Relaxed structures: P63/mmc Zr(10-10) on I4/mcm BaTe2(112)

4 cells of Zr(10-10) on 1 of BaTe2(112), with [1-210] along [11-1]; the film is strained by +4.7% and −0.9% in the plane and −1.8% along its normal. The learned potential PET-MAD placed the film on the substrate, for up to three pairs of terminations. DFT then relaxed up to 6 Å on each side of the interface, with the rest of the substrate held and the rest of the film rigid, and the same atoms of each slab alone.

The interface (Ba14Te28Zr40), relaxed in r2SCAN+rVV10:
82
Lattice="6.7786 0 0 0 10.1912 0 0 0 50.4" pbc="T T F"
Te 5.68 7.645 7.683
Te 4.517 1.152 8.607
Te 4.516 3.946 8.607
Ba 1.087 5.148 8.751
Ba 1.089 10.141 8.754
Te 3.592 7.648 9.509
Te 1.753 2.55 11.059
Ba 4.125 0.016 12
Ba 4.123 5.083 11.998
Te 0.747 6.253 12.024
Te 0.749 9.028 12.025
Te 6.461 2.548 12.932
Te 4.729 7.643 14.451
Ba 0.291 0 15.371
Te 3.68 1.152 15.371
Te 3.68 3.944 15.371
Ba 0.291 5.096 15.371
Te 2.631 7.643 16.292
Te 0.899 2.548 17.811
Ba 3.239 0 18.732
Ba 3.239 5.096 18.732
Te 6.628 6.247 18.732
Te 6.628 9.04 18.732
Te 5.579 2.548 19.653
Te 3.847 7.643 21.172
Ba 6.187 0 22.092
Te 2.798 1.152 22.092
Te 2.798 3.944 22.092
Ba 6.187 5.096 22.092
Te 1.748 7.643 23.013
Te 0.017 2.548 24.532
Te 5.543 6.37 25.361
Te 5.892 9.146 25.417
Ba 2.566 10.061 25.421
Ba 2.093 5.218 25.495
Te 4.531 2.621 26.275
Te 2.335 8.094 28.294
Ba 6.646 0.894 28.511
Ba 4.517 5.308 28.461
Te 1.139 4.515 29.105
Te 3.258 1.561 29.574
Te 5.839 7.951 29.764
Zr 3.381 9.116 30.871
Zr 1.416 6.731 31.268
Zr 3.187 4.014 31.396
Zr 6.45 4.05 31.533
Zr 4.891 1.514 32.068
Zr 1.532 1.599 32.095
Zr 4.633 6.585 32.126
Zr 6.558 9.345 32.126
Zr 1.797 8.998 33.82
Zr 1.527 4.181 33.943
Zr 4.839 4.003 34.05
Zr 4.657 9.146 34.017
Zr 6.535 6.641 34.518
Zr 6.638 1.479 34.654
Zr 3.135 1.584 34.759
Zr 3.22 6.552 34.812
Zr 3.163 4.084 36.669
Zr 6.552 4.084 36.669
Zr 3.163 9.179 36.669
Zr 6.552 9.179 36.669
Zr 1.469 1.536 37.506
Zr 4.859 1.536 37.506
Zr 1.469 6.631 37.506
Zr 4.859 6.631 37.506
Zr 1.455 4.09 39.452
Zr 4.844 4.09 39.452
Zr 1.455 9.185 39.452
Zr 4.844 9.185 39.452
Zr 3.155 1.539 40.184
Zr 6.544 1.539 40.184
Zr 3.155 6.634 40.184
Zr 6.544 6.634 40.184
Zr 3.143 4.085 42.076
Zr 6.532 4.085 42.076
Zr 3.143 9.181 42.076
Zr 6.532 9.181 42.076
Zr 1.447 1.536 42.733
Zr 4.836 1.536 42.733
Zr 1.447 6.632 42.733
Zr 4.836 6.632 42.733

The strained slab of P63/mmc Zr(10-10) alone (Zr40), relaxed in r2SCAN+rVV10:
40
Lattice="6.7786 0 0 0 10.1912 0 0 0 25.6" pbc="T T F"
Zr 2.927 4.045 7.014
Zr 6.316 9.141 7.016
Zr 6.764 4.045 7.06
Zr 3.375 9.14 7.055
Zr 1.452 1.44 7.774
Zr 4.838 1.554 7.776
Zr 4.839 6.536 7.774
Zr 1.451 6.649 7.775
Zr 1.516 4.045 9.728
Zr 4.843 4.046 9.708
Zr 1.456 9.142 9.706
Zr 4.9 9.141 9.727
Zr 6.557 1.511 10.447
Zr 6.56 6.582 10.448
Zr 3.171 1.486 10.451
Zr 3.167 6.606 10.45
Zr 3.18 4.049 12.405
Zr 6.569 4.049 12.405
Zr 3.18 9.144 12.405
Zr 6.569 9.144 12.405
Zr 1.487 1.5 13.241
Zr 4.876 1.5 13.241
Zr 1.487 6.596 13.241
Zr 4.876 6.596 13.241
Zr 1.472 4.054 15.188
Zr 4.862 4.054 15.188
Zr 1.472 9.15 15.188
Zr 4.862 9.15 15.188
Zr 3.172 1.504 15.92
Zr 6.562 1.504 15.92
Zr 3.172 6.599 15.92
Zr 6.562 6.599 15.92
Zr 3.16 4.05 17.811
Zr 6.55 4.05 17.811
Zr 3.16 9.146 17.811
Zr 6.55 9.146 17.811
Zr 1.464 1.501 18.469
Zr 4.854 1.501 18.469
Zr 1.464 6.596 18.469
Zr 4.854 6.596 18.469
